Relaxed structures from a DFT study of interstitial H in amorphous In-Ga-Zn oxide (In:Ga:Zn = 4:1:1)

They can include metastable forms and reference structures, such as a clean host or a free molecule. Learned potentials proposed many of the starting structures, and made any amorphous part.

A periodic cell (Ga12HIn48O102Zn12, charge +1), relaxed in r2SCAN:
175
Lattice="13.1555 0 0 0 13.1555 0 0 0 13.1555" pbc="T T T"
O 1.14 0.595 0.134
O 4.951 3.421 0.204
In 3.496 7.347 0.206
In 7.098 6.857 0.44
In 8.859 3.687 0.492
O 9.613 11.201 0.654
Ga 11.453 1.504 0.788
In 6.001 1.661 0.817
O 2.411 5.555 0.755
O 2.466 11.492 0.803
O 9.622 1.69 1.009
In 3 0.449 1.129
O 12.113 5.254 1.139
In 10.515 6.627 1.067
O 0.771 8.18 1.114
In 0.416 11.95 1.203
O 11.679 12.889 1.199
O 5.384 10.964 1.435
O 7.411 0.174 1.589
O 8.907 7.934 1.634
In 3.808 4.254 1.667
O 7.375 3.037 1.849
In 0.678 6.211 1.937
In 3.611 10.021 1.931
O 9.72 4.702 2.132
O 6.408 5.884 2.104
O 2.782 2.448 2.197
O 12.071 2.486 2.232
O 3.851 7.957 2.194
O 4.765 0.556 2.425
O 12.373 10.663 2.49
In 10.489 11.52 2.528
Ga 11.618 4.25 2.639
O 1.376 0.102 2.831
In 8.579 1.478 2.901
O 11.804 7.295 2.88
In 6.269 12.104 2.899
In 0.845 2.277 3.127
In 0.061 8.883 3.105
O 0.614 4.43 3.203
In 7.773 4.815 3.242
O 8.581 10.873 3.316
In 5.188 7.003 3.446
O 2.03 10.113 3.373
O 3.926 5.1 3.573
O 6.393 8.745 3.556
In 8.454 8.708 3.551
O 10.114 0.065 3.829
O 1.56 7.066 3.799
In 3.822 1.688 3.947
O 7.331 0.311 4.293
O 8.708 6.521 4.296
O 8.389 3.072 4.425
O 11.193 4.674 4.445
O 5.221 11.104 4.418
O 5.429 2.828 4.473
In 1.694 11.965 4.492
In 2.087 5.127 4.66
In 10.819 6.86 4.661
O 6.287 5.632 4.799
O 10.172 8.877 4.824
Zn 8.665 12.124 4.818
O 12.891 2.008 4.914
O 2.292 2.837 5.014
In 2.486 8.699 4.958
In 11.712 0.387 5.106
O 3.096 0.243 5.249
O 0.2 8.82 5.348
Ga 5.936 9.54 5.293
O 12.923 11.893 5.265
Ga 5.08 4.369 5.434
O 4.574 8.141 5.394
Zn 9.515 4.143 5.53
In 6.96 1.934 5.677
Ga 7.399 6.689 5.888
O 7.527 8.577 5.879
In 12.474 3.787 5.988
O 2.71 10.653 5.953
In 4.487 12.105 6.174
O 0.784 5.205 6.276
O 3.721 5.262 6.35
Zn 12.897 10.359 6.428
O 8.931 11.359 6.535
Ga 1.915 1.878 6.587
O 8.441 5.393 6.718
O 11.39 6.674 6.702
In 9.353 9.243 6.698
In 0.335 7.186 6.771
O 2.409 7.707 6.798
O 5.718 0.565 6.886
O 5.977 3.56 6.94
O 5.935 10.714 6.949
O 8.368 1.189 7.015
O 10.658 3.672 7.02
Ga 4.225 7.066 7.016
O 11.172 0.485 7.109
O 6.134 6.776 7.394
O 1.453 0.292 7.475
O 0.355 2.662 7.497
O 11.214 10.046 7.518
In 7.467 12.533 7.643
Zn 10.504 11.901 7.708
Zn 9.905 2.057 7.79
O 3.192 2.542 7.833
Ga 2.465 10.531 7.792
Zn 12.845 0.444 8.141
In 10.091 5.71 8.051
O 0.706 10.465 8.143
O 3.643 11.963 8.204
H 11.592 9.674 8.342
In 5.191 1.984 8.372
In 3.091 4.577 8.397
In 7.08 4.661 8.395
O 9.098 7.989 8.372
O 3.825 6.53 8.823
O 0.49 7.204 8.829
O 3.499 9.348 8.787
Zn 7.128 7.801 8.863
In 5.143 10.648 9.098
O 8.971 4.427 9.204
O 9.115 11.958 9.185
In 2.508 0.277 9.316
Ga 0.393 3.161 9.252
O 11.916 12.409 9.426
O 6.677 2.846 9.462
O 6.541 12.255 9.472
O 9.88 1.641 9.694
O 1.419 4.643 9.675
In 2.269 7.895 9.664
O 6.805 9.512 9.684
O 12.001 3.963 9.804
O 6.936 6.141 10.006
O 4.277 1.099 10.078
O 0.832 1.579 10.113
In 12.572 5.978 10.069
O 10.533 6.395 10.103
Ga 10.315 13.069 10.097
O 4.213 4.134 10.217
In 10.183 8.421 10.204
In 0.067 10.828 10.178
O 12.072 9.118 10.281
Ga 7.884 10.94 10.316
Zn 8.039 2.255 10.608
O 1.694 12.069 10.616
In 4.971 6.021 10.703
Zn 10.894 2.871 10.931
Zn 8.874 5.314 10.933
O 1.485 9.268 11.106
O 9.288 9.975 11.125
O 4.626 11.246 11.166
Zn 5.656 13.052 11.201
O 2.995 6.745 11.343
In 4.046 2.583 11.616
O 9.207 3.413 11.687
In 1.778 5.096 11.85
O 0.187 6.438 11.892
In 2.705 10.803 11.913
O 10.215 13.04 11.879
Ga 0.714 1.761 11.988
O 7.255 11.601 11.976
O 7.099 1.235 12.062
O 2.039 3.081 12.19
O 12.1 2.186 12.344
In 12.962 8.567 12.373
O 12.87 10.803 12.543
O 5.273 6.429 12.706
In 5.779 10.243 12.673
Zn 11.202 11.636 12.688
O 4.42 0.779 12.758
O 10.87 8.124 12.751
O 7.154 8.741 12.796
O 8.753 5.792 12.857
O 3.842 9.336 12.973
In 8.471 12.997 12.992
In 9.115 9.319 13.141

A periodic cell (Ga12HIn48O102Zn12, charge +1), relaxed in HSE06:
175
Lattice="13.1555 0 0 0 13.1555 0 0 0 13.1555" pbc="T T T"
O 1.16 0.591 0.113
O 4.901 3.42 0.225
In 3.588 7.315 0.183
In 7.136 6.868 0.44
In 8.877 3.695 0.497
O 2.417 5.581 0.742
O 9.617 11.199 0.655
Ga 11.45 1.511 0.797
In 5.999 1.686 0.798
O 2.457 11.484 0.786
O 9.625 1.701 1.032
In 2.994 0.444 1.124
In 10.539 6.652 1.097
O 0.719 8.193 1.141
O 12.129 5.293 1.164
In 0.418 11.959 1.191
O 11.688 12.897 1.194
O 5.335 10.966 1.458
O 7.389 0.177 1.584
O 8.933 7.934 1.643
In 3.721 4.218 1.67
O 7.38 3.043 1.825
In 0.7 6.231 1.947
In 3.571 9.985 1.897
O 9.731 4.705 2.124
O 6.455 5.917 2.105
O 2.751 2.423 2.219
O 12.095 2.51 2.21
O 3.889 7.94 2.156
O 4.752 0.595 2.403
O 12.395 10.682 2.501
In 10.511 11.524 2.521
Ga 11.626 4.262 2.633
O 1.363 0.096 2.819
In 8.565 1.48 2.891
O 11.794 7.307 2.92
In 6.188 12.163 2.89
In 0.044 8.887 3.112
In 0.829 2.274 3.151
O 0.658 4.433 3.182
In 7.782 4.819 3.229
O 8.68 10.829 3.329
In 5.198 6.99 3.433
O 2.046 10.098 3.374
O 3.917 5.091 3.543
In 8.469 8.694 3.55
O 6.418 8.71 3.57
O 10.125 0.066 3.825
O 1.582 7.075 3.788
In 3.803 1.68 3.959
O 7.329 0.318 4.268
O 8.715 6.487 4.314
O 8.367 3.072 4.414
O 11.194 4.677 4.434
O 5.397 2.801 4.522
O 5.305 11.114 4.451
In 1.707 11.951 4.466
In 2.099 5.134 4.641
In 10.816 6.846 4.683
O 6.282 5.616 4.789
Zn 8.654 12.114 4.785
O 12.831 2.038 4.903
O 10.153 8.834 4.856
O 2.268 2.795 5.024
In 2.481 8.695 4.961
In 11.717 0.385 5.099
O 3.156 0.153 5.167
Ga 5.941 9.518 5.289
O 12.954 11.92 5.267
O 4.562 8.135 5.364
O 0.203 8.808 5.353
Zn 9.501 4.148 5.515
Ga 5.099 4.357 5.466
In 6.957 1.913 5.676
Ga 7.388 6.678 5.883
O 7.517 8.565 5.89
In 12.456 3.809 5.984
O 2.7 10.636 5.958
O 0.768 5.221 6.21
In 4.492 12.078 6.185
O 3.724 5.247 6.348
Zn 12.899 10.364 6.407
O 8.876 11.362 6.529
Ga 1.89 1.967 6.648
O 8.434 5.398 6.737
O 11.411 6.627 6.71
In 9.322 9.261 6.688
In 0.349 7.175 6.773
O 2.416 7.697 6.787
O 5.713 0.557 6.9
O 8.362 1.16 7.003
O 6.009 3.552 6.951
O 10.643 3.658 7.002
Ga 4.221 7.052 6.994
O 5.901 10.687 6.98
O 11.187 0.46 7.101
O 6.112 6.786 7.367
O 1.47 0.361 7.496
O 0.363 2.745 7.508
O 11.197 10.079 7.484
Zn 10.445 11.911 7.691
In 7.439 12.527 7.653
Zn 9.905 2.03 7.778
O 3.225 2.593 7.828
Ga 2.452 10.53 7.794
In 10.096 5.694 8.042
Zn 12.851 0.358 8.138
O 0.69 10.514 8.136
O 3.628 11.959 8.207
H 11.581 9.728 8.306
In 5.195 1.984 8.376
In 3.116 4.592 8.43
In 7.115 4.628 8.403
O 9.091 8.027 8.357
O 3.83 6.537 8.821
O 0.511 7.195 8.827
Zn 7.115 7.803 8.829
O 3.457 9.363 8.824
In 5.122 10.638 9.106
O 8.999 4.429 9.212
O 9.101 11.948 9.196
In 2.508 0.262 9.333
Ga 0.406 3.177 9.275
O 6.706 2.812 9.44
O 6.529 12.235 9.476
O 11.91 12.399 9.455
O 9.893 1.631 9.69
O 1.446 4.649 9.69
In 2.273 7.885 9.69
O 6.773 9.5 9.689
O 12.028 3.988 9.841
O 6.937 6.127 9.958
O 4.257 1.118 10.074
O 0.859 1.599 10.13
In 12.568 6.005 10.072
O 10.542 6.428 10.067
In 10.183 8.447 10.148
Ga 10.304 13.058 10.101
O 4.251 4.126 10.221
In 0.066 10.817 10.183
O 12.062 9.127 10.292
Ga 7.858 10.919 10.322
Zn 8.046 2.246 10.626
O 1.697 12.043 10.605
In 4.995 6.012 10.678
Zn 10.896 2.87 10.927
Zn 8.901 5.32 10.937
O 1.473 9.257 11.121
O 9.249 9.93 11.121
O 4.621 11.237 11.182
Zn 5.639 13.05 11.203
O 3.027 6.73 11.342
In 4.021 2.593 11.623
O 9.21 3.413 11.699
In 1.769 5.122 11.854
O 0.196 6.461 11.877
In 2.703 10.785 11.905
O 10.176 13.033 11.879
Ga 0.715 1.78 11.999
O 7.241 11.59 11.98
O 7.095 1.224 12.072
O 2.03 3.112 12.197
O 12.098 2.175 12.349
In 12.953 8.581 12.393
O 12.862 10.813 12.542
O 5.344 6.439 12.656
In 5.771 10.255 12.706
Zn 11.2 11.661 12.696
O 4.409 0.8 12.757
O 10.886 8.138 12.792
O 8.77 5.797 12.857
O 7.155 8.776 12.875
O 3.841 9.32 12.961
In 8.448 12.973 12.999
In 9.131 9.318 13.145

A periodic cell (Ga12HIn48O102Zn12, charge -1), relaxed in r2SCAN:
175
Lattice="13.1555 0 0 0 13.1555 0 0 0 13.1555" pbc="T T T"
O 1.18 0.59 0.191
O 4.983 3.408 0.202
In 3.482 7.357 0.204
In 7.12 6.871 0.438
In 8.883 3.703 0.506
O 9.648 11.085 0.589
In 6.044 1.635 0.812
O 2.413 5.553 0.774
O 2.506 11.481 0.835
Ga 11.495 1.488 0.884
O 9.679 1.741 1.054
In 3.052 0.415 1.153
O 12.128 5.212 1.194
In 10.516 6.616 1.176
O 0.825 8.158 1.167
O 11.685 12.859 1.223
In 0.444 11.94 1.276
O 5.418 10.968 1.397
O 7.474 0.153 1.567
In 3.795 4.216 1.649
O 8.836 7.91 1.582
O 7.392 3.018 1.83
In 0.689 6.191 1.973
In 3.655 10.028 1.977
O 6.404 5.869 2.085
O 2.816 2.401 2.216
O 9.726 4.707 2.166
O 3.793 7.954 2.188
O 4.825 0.542 2.419
O 12.097 2.424 2.384
In 10.446 11.419 2.507
O 12.377 10.659 2.565
Ga 11.643 4.219 2.693
O 1.359 0.069 2.873
In 8.63 1.464 2.912
O 11.819 7.269 2.921
In 6.354 12.046 2.881
In 0.071 8.868 3.128
In 0.915 2.243 3.197
O 0.641 4.391 3.229
In 7.749 4.813 3.255
O 8.428 10.88 3.273
In 5.135 6.967 3.416
O 2.014 10.135 3.403
O 3.907 5.105 3.537
O 6.274 8.742 3.463
In 8.339 8.697 3.467
O 1.526 7.086 3.837
O 10.098 13.087 3.767
In 3.881 1.649 3.968
O 7.331 0.35 4.281
O 8.674 6.536 4.283
O 5.457 2.851 4.444
O 8.344 3.102 4.399
O 5.199 11.104 4.369
O 11.21 4.682 4.477
In 1.557 11.98 4.589
In 2.099 5.135 4.675
In 10.763 6.881 4.662
O 10.111 8.937 4.674
O 6.25 5.623 4.789
Zn 8.642 12.13 4.793
O 2.483 2.921 5.047
In 2.438 8.738 5.004
O 0.121 1.89 5.14
H 10.629 2.146 5.124
O 3.092 0.206 5.216
In 11.588 0.586 5.166
Ga 5.83 9.496 5.247
O 4.495 8.081 5.33
Ga 5.042 4.357 5.433
O 0.146 8.871 5.396
O 12.794 11.997 5.448
Zn 9.588 3.941 5.561
In 6.963 1.966 5.661
O 7.463 8.565 5.737
Ga 7.383 6.659 5.883
In 12.487 3.766 5.992
O 2.624 10.683 5.988
O 0.735 5.264 6.216
In 4.475 12.085 6.157
O 3.696 5.268 6.356
Ga 1.786 1.94 6.534
In 9.252 9.308 6.537
Zn 12.606 10.3 6.498
O 8.726 11.425 6.543
O 8.405 5.305 6.679
O 11.35 6.767 6.674
In 0.298 7.204 6.777
O 2.381 7.722 6.831
O 5.755 0.557 6.875
O 5.926 3.562 6.949
O 5.662 10.497 6.906
O 8.419 1.369 7.033
Ga 4.197 7.055 6.999
O 10.723 3.765 7.133
O 11.153 0.357 7.239
O 6.099 6.8 7.352
O 1.449 0.359 7.482
O 0.452 2.885 7.549
O 10.972 9.949 7.622
Zn 10.396 11.792 7.698
Zn 10.062 2.054 7.826
O 3.162 2.517 7.849
Ga 2.368 10.659 7.823
In 7.553 12.779 7.758
Zn 12.9 12.906 7.927
In 10.044 5.763 7.998
O 8.976 7.938 8.136
O 0.577 10.765 8.124
O 3.623 12.034 8.202
In 5.15 1.992 8.359
In 3.063 4.552 8.409
In 7.103 4.605 8.401
O 3.8 6.537 8.823
O 0.441 7.245 8.846
Zn 7.101 7.786 8.838
O 3.327 9.451 8.852
In 5.091 10.638 9.043
O 9.098 12.044 9.216
In 2.47 0.358 9.324
Ga 0.384 3.169 9.323
O 8.986 4.504 9.251
O 6.749 2.742 9.393
O 6.516 12.222 9.436
In 10.439 8.732 9.499
O 6.742 9.496 9.633
O 11.962 12.337 9.578
O 9.938 1.659 9.736
O 1.434 4.67 9.731
In 2.245 7.88 9.683
O 10.544 6.621 9.932
O 12.035 3.986 9.971
O 6.894 6.125 9.962
O 4.287 1.105 10.091
In 12.508 6.04 10.123
Ga 10.386 13.083 10.108
O 0.929 1.654 10.228
O 4.272 4.104 10.186
In 0.096 10.79 10.274
Ga 7.887 10.875 10.254
O 12.136 9.092 10.525
Zn 8.075 2.245 10.626
O 1.747 12.052 10.602
In 4.958 6.019 10.702
Zn 8.924 5.412 10.932
O 9.322 9.825 10.862
Zn 10.919 2.853 11.035
O 1.536 9.247 11.181
O 4.668 11.239 11.163
Zn 5.655 13.04 11.171
O 2.989 6.725 11.354
In 4.058 2.583 11.626
O 9.207 3.423 11.701
In 1.746 5.096 11.875
O 0.172 6.429 11.941
In 2.752 10.81 11.928
O 7.328 11.517 11.93
O 10.243 13.035 11.899
O 7.12 1.173 12.04
Ga 0.761 1.792 12.079
O 2.094 3.109 12.303
O 12.145 2.201 12.454
In 12.99 8.561 12.462
O 12.943 10.823 12.632
O 5.278 6.451 12.703
O 7.211 8.708 12.677
In 5.824 10.206 12.652
Zn 11.269 11.661 12.717
O 4.443 0.771 12.761
O 8.786 5.805 12.844
In 9.219 9.214 12.896
O 11 8.144 13.026
O 3.887 9.336 12.982
In 8.489 12.915 12.969

A periodic cell (Ga12HIn48O102Zn12, charge -1), relaxed in HSE06:
175
Lattice="13.1555 0 0 0 13.1555 0 0 0 13.1555" pbc="T T T"
O 1.2 0.588 0.186
O 4.935 3.398 0.227
In 3.589 7.318 0.17
In 7.159 6.882 0.439
In 8.9 3.716 0.518
O 9.647 11.091 0.589
In 6.041 1.651 0.804
O 2.42 5.58 0.751
O 2.49 11.473 0.816
Ga 11.498 1.503 0.902
In 3.055 0.401 1.148
O 9.693 1.773 1.093
O 12.148 5.259 1.215
In 10.538 6.647 1.202
O 0.75 8.181 1.19
O 11.689 12.873 1.222
In 0.438 11.95 1.273
O 5.373 10.953 1.422
O 7.467 0.155 1.56
In 3.699 4.171 1.643
O 8.864 7.921 1.596
O 7.396 3.024 1.81
In 3.603 9.99 1.931
In 0.718 6.219 1.972
O 6.452 5.908 2.087
O 3.822 7.933 2.14
O 2.789 2.363 2.236
O 9.741 4.728 2.158
O 4.822 0.555 2.403
O 12.125 2.452 2.375
In 10.442 11.432 2.501
O 12.367 10.675 2.573
Ga 11.668 4.241 2.691
O 1.338 0.057 2.881
In 8.621 1.473 2.909
In 6.334 12.061 2.868
O 11.791 7.289 2.954
In 0.038 8.877 3.132
In 0.906 2.239 3.236
O 0.685 4.397 3.195
In 7.763 4.828 3.247
O 8.451 10.872 3.263
In 5.134 6.95 3.4
O 2.021 10.124 3.396
O 3.894 5.097 3.491
O 6.285 8.708 3.476
In 8.339 8.697 3.471
O 1.539 7.092 3.819
O 10.102 13.077 3.771
In 3.872 1.627 3.974
O 7.339 0.369 4.262
O 8.675 6.521 4.303
O 8.319 3.115 4.391
O 5.316 11.126 4.423
O 5.42 2.822 4.506
O 11.218 4.683 4.469
In 1.568 11.968 4.581
In 2.113 5.133 4.65
In 10.749 6.881 4.681
O 10.086 8.922 4.698
O 6.245 5.609 4.78
Zn 8.623 12.123 4.782
O 2.446 2.877 5.035
In 2.426 8.731 4.992
H 10.578 2.124 5.109
O 3.144 0.13 5.165
In 11.575 0.587 5.17
O 0.067 1.921 5.157
O 4.468 8.07 5.285
Ga 5.828 9.47 5.25
O 0.141 8.855 5.394
Zn 9.588 3.945 5.542
Ga 5.07 4.349 5.475
O 12.821 12.017 5.474
In 6.965 1.95 5.661
O 7.463 8.566 5.742
Ga 7.366 6.659 5.878
In 12.477 3.786 6
O 2.61 10.665 5.981
O 0.722 5.278 6.149
In 4.495 12.059 6.173
O 3.696 5.255 6.342
In 9.233 9.325 6.54
Zn 12.601 10.291 6.488
Ga 1.778 1.998 6.579
O 8.688 11.437 6.551
O 8.391 5.321 6.704
O 11.364 6.742 6.674
In 0.309 7.189 6.773
O 2.38 7.721 6.813
O 5.763 0.546 6.896
O 5.581 10.422 6.931
O 8.412 1.371 7.037
O 5.957 3.558 6.974
Ga 4.184 7.052 6.972
O 10.716 3.766 7.12
O 11.157 0.342 7.233
O 6.066 6.845 7.312
O 1.457 0.418 7.508
O 0.472 2.96 7.567
O 10.959 9.961 7.609
Zn 10.366 11.796 7.704
Zn 10.072 2.044 7.82
O 3.2 2.566 7.825
Ga 2.368 10.642 7.813
In 7.559 12.804 7.789
Zn 12.916 12.856 7.883
In 10.038 5.776 7.989
O 8.98 7.963 8.135
O 0.577 10.79 8.116
O 3.609 12.02 8.204
In 5.154 1.989 8.365
In 3.093 4.56 8.429
In 7.153 4.553 8.417
O 3.798 6.534 8.811
O 0.467 7.218 8.838
Zn 7.087 7.788 8.798
O 3.293 9.453 8.882
In 5.074 10.617 9.049
O 9.087 12.048 9.234
In 2.464 0.332 9.34
Ga 0.415 3.183 9.35
O 9.026 4.506 9.259
O 6.774 2.698 9.386
O 6.506 12.198 9.43
In 10.429 8.744 9.499
O 6.721 9.483 9.641
O 11.962 12.335 9.578
O 9.958 1.656 9.738
O 1.476 4.67 9.748
In 2.245 7.869 9.702
O 6.892 6.102 9.898
O 10.561 6.637 9.901
O 12.077 4.003 10.009
O 4.264 1.118 10.086
In 12.507 6.058 10.122
Ga 10.392 13.081 10.113
O 0.962 1.67 10.249
O 4.306 4.09 10.19
In 0.087 10.793 10.268
Ga 7.864 10.858 10.257
O 12.128 9.103 10.512
O 1.74 12.031 10.601
Zn 8.087 2.231 10.652
In 4.982 6.004 10.664
Zn 8.948 5.407 10.938
O 9.297 9.807 10.864
Zn 10.929 2.859 11.035
O 1.519 9.238 11.186
O 4.657 11.227 11.173
Zn 5.633 13.035 11.166
O 3.029 6.714 11.345
In 4.039 2.587 11.633
O 9.215 3.418 11.72
In 1.748 5.121 11.87
O 0.19 6.457 11.915
In 2.742 10.789 11.915
O 7.307 11.508 11.931
O 10.208 13.037 11.899
O 7.113 1.162 12.052
Ga 0.768 1.807 12.098
O 2.089 3.139 12.315
O 12.15 2.194 12.465
In 12.974 8.578 12.462
O 5.356 6.45 12.642
O 12.929 10.833 12.632
O 7.212 8.742 12.744
In 5.81 10.216 12.678
Zn 11.262 11.688 12.725
O 4.437 0.784 12.76
O 8.797 5.808 12.841
In 9.223 9.224 12.903
O 10.989 8.146 13.014
O 3.881 9.319 12.964
In 8.463 12.893 12.963

A periodic cell (Ga12HIn48O102Zn12, charge -1), relaxed in r2SCAN:
175
Lattice="13.1555 0 0 0 13.1555 0 0 0 13.1555" pbc="T T T"
O 1.145 0.659 0.232
In 3.479 7.415 0.224
O 4.97 3.466 0.296
In 8.855 3.718 0.498
In 7.12 6.947 0.48
O 9.581 11.147 0.614
O 2.379 5.662 0.723
Ga 11.406 1.518 0.78
In 6.032 1.703 0.894
O 2.432 11.523 0.882
O 9.594 1.705 1.006
In 3.03 0.424 1.185
O 12.157 5.279 1.212
In 10.545 6.606 1.211
O 0.846 8.223 1.206
O 11.618 12.904 1.188
In 0.369 11.995 1.273
O 5.335 10.99 1.511
O 7.452 0.144 1.604
In 3.515 4.135 1.566
O 8.899 7.894 1.618
O 7.422 3.026 1.891
In 0.707 6.25 1.998
In 3.54 10.03 1.984
O 9.742 4.693 2.148
O 6.478 5.825 2.065
O 12.102 2.512 2.15
O 3.798 7.974 2.22
O 2.72 2.322 2.269
O 4.838 0.61 2.424
O 12.276 10.594 2.355
In 10.438 11.512 2.523
Ga 11.675 4.232 2.68
In 8.644 1.458 2.925
In 6.277 12.138 2.938
O 1.129 0.048 2.959
O 11.834 7.297 2.99
In 0.776 2.193 3.201
O 0.646 4.393 3.196
In 0.016 8.941 3.165
In 7.782 4.78 3.257
In 5.104 6.805 3.328
O 6.401 8.524 3.27
O 3.859 5.018 3.446
O 8.564 10.842 3.364
In 8.472 8.663 3.5
O 1.962 10.102 3.455
O 10.16 0.052 3.85
O 1.584 7.015 3.885
In 3.859 1.674 4.005
O 7.354 0.325 4.29
O 8.399 3.051 4.449
O 8.729 6.471 4.351
O 5.442 2.849 4.494
O 11.182 4.705 4.463
O 5.42 10.982 4.5
In 2.116 5.051 4.649
In 1.553 11.985 4.685
O 12.526 2.159 4.781
O 6.278 5.597 4.805
In 10.842 6.851 4.771
O 10.147 8.843 4.823
Zn 8.711 12.17 4.839
O 3.373 13.055 4.838
Ga 5.893 9.28 4.898
O 2.231 2.742 5.002
In 2.439 8.686 5.01
In 11.895 0.273 5.147
O 12.628 11.493 5.097
O 4.524 8.024 5.256
O 0.144 8.706 5.441
Zn 9.503 4.14 5.537
Ga 5.151 4.32 5.545
In 6.967 1.926 5.699
O 7.423 8.563 5.702
Ga 7.423 6.648 5.899
In 12.439 3.822 6.012
O 2.705 10.618 6.033
O 0.956 0.275 6.225
In 4.523 12.032 6.179
O 0.855 5.137 6.292
O 3.726 5.191 6.353
Zn 12.524 10.138 6.494
Ga 1.758 1.897 6.611
In 9.184 9.344 6.594
O 8.83 11.419 6.559
O 5.626 0.638 6.745
O 8.461 5.371 6.795
O 11.445 6.442 6.777
In 0.378 7.083 6.804
O 2.457 7.704 6.861
O 6.016 3.527 7.009
O 10.612 3.521 7.018
Ga 4.222 6.991 6.982
O 11.197 0.235 7.122
O 8.314 1.176 7.094
O 5.931 10.964 7.292
O 6.108 6.801 7.358
O 0.336 2.736 7.532
Zn 10.016 1.8 7.717
O 10.977 9.846 7.673
In 7.365 12.546 7.717
O 3.129 2.44 7.844
Ga 2.342 10.72 7.841
Zn 10.417 11.716 7.807
Zn 12.985 12.81 7.872
In 10.189 5.356 8.136
O 0.534 10.844 8.089
O 3.404 12.234 8.197
O 8.803 8.168 8.252
In 3.043 4.493 8.443
In 7.003 4.703 8.443
H 0.93 0.63 8.514
In 5.213 1.702 8.508
O 3.816 6.488 8.809
O 0.481 7.338 8.836
Zn 6.988 7.933 8.896
O 3.364 9.6 8.901
In 5.015 10.988 9.219
Ga 0.269 3.223 9.284
O 8.835 4.386 9.339
O 8.883 11.95 9.278
O 6.137 12.942 9.384
In 10.408 8.67 9.504
O 11.734 12.195 9.489
In 2.319 0.427 9.574
O 1.301 4.747 9.62
In 2.297 7.968 9.638
O 9.864 1.63 9.677
O 6.393 2.994 9.65
O 11.854 4.105 9.719
O 6.609 9.663 9.779
O 10.484 6.555 9.899
O 6.86 6.243 9.989
In 12.518 6.164 10.124
Ga 10.222 13.047 10.103
O 4.06 1.259 10.235
In 13.144 10.76 10.28
O 0.926 1.948 10.425
Ga 7.975 10.721 10.43
O 3.857 4.326 10.507
O 12.135 8.969 10.508
Zn 7.963 2.413 10.588
In 4.943 6.109 10.741
O 1.595 12.055 10.72
Zn 10.872 2.877 10.906
Zn 8.884 5.445 10.959
O 9.402 9.75 10.995
O 1.5 9.282 11.16
Zn 5.653 0.042 11.303
O 3.02 6.91 11.339
O 4.596 11.393 11.285
O 9.215 3.439 11.705
In 1.891 5.146 11.727
In 4.032 2.661 11.751
O 0.239 6.423 11.919
O 7.263 11.633 11.889
O 10.204 13.046 11.89
In 2.671 10.83 11.972
O 7.116 1.312 12.123
Ga 0.723 1.997 12.253
O 12.053 2.281 12.382
In 13.009 8.555 12.487
O 2.095 3.244 12.582
O 12.876 10.827 12.59
O 5.29 6.559 12.729
In 5.795 10.308 12.735
Zn 11.203 11.651 12.72
O 4.445 0.818 12.84
O 7.222 8.839 12.806
O 8.745 5.833 12.855
In 9.271 9.217 13.037
O 3.857 9.409 13.018
In 8.465 13.013 12.986
O 11.034 8.119 13.052
